Ca2Ag3Au (R-3m)

This crystal was built from Ca2Pd3Au (R-3m; itself a constructed crystal) by replacing Pd by Ag.

Method
r2SCAN: meta-GGA DFT (our DFT code), gave the structure
HSE06: hybrid DFT (our DFT code), relaxed for itself
PBEsol: plane-wave DFT (our DFT code), relaxed for itself
PET-OMat-S: machine-learned potential, relaxed for itself

Computing times, on virtual CPUs of a shared AMD EPYC server
Method | k-points | One run
r2SCAN (our DFT code) | 9×9×9 | 64 s on 1 CPU
PBEsol (our DFT code) | 9×9×9 | 38 s on 1 CPU
v2-sregTM (VASP) | 9×9×9 | not given
r2SCAN+rVV10 (our DFT code) | 9×9×9 | 41 s on 1 CPU
HSE06 (our DFT code) | 7×7×7 | 38 s on 6 CPUs
PET-OMat-S | n/a | 1.2 s on 1 CPU
One run is the wall time to compute the 6-atom cell from scratch, at fixed geometry with those k-points, plus any analysis of its bands, orbitals and charges, which differs between methods.

HSE06 tends to make a metal's bands too wide and its moments too large, so a GGA is often nearer to measurement. The density of states is a broadened average over interpolated bands, and can be 20% or more from the value at the Fermi level itself.

Structure
data_Ca2Ag3Au
_symmetry_space_group_name_H-M 'R-3m'
_symmetry_Int_Tables_number 166
_cell_length_a 5.651
_cell_length_b 5.651
_cell_length_c 14.164
_cell_angle_alpha 90
_cell_angle_beta 90
_cell_angle_gamma 120
loop_
_atom_site_label
_atom_site_fract_x
_atom_site_fract_y
_atom_site_fract_z
Ca1 0 0 0.3744
Ag1 0 0.5 0.5
Au1 0 0 0

Properties
Property | r2SCAN | HSE06 | PBEsol | PET-OMat-S
Formation energy (eV/atom) | −0.367 | −0.338 | −0.376 | −0.352
Volume per atom (Å³) | 21.76 | 22.49 | 21.04 | 22.46
Bulk modulus (GPa) | n/a | 58 | 72 | 53
Density of states at E_F (states/eV per atom) | 0.56 | 0.47 | 0.62 | n/a
Shear modulus (GPa) | n/a | n/a | 21 | 15
Debye temperature from elasticity (K) | n/a | n/a | 198 | 171
Highest phonon at Γ (cm⁻¹) | 193 | 181 | 205 | 190

It has no band gap in r2SCAN. It has none in HSE06 either.

Stability
At 0 K, r2SCAN finds no imaginary vibration at the zone centre.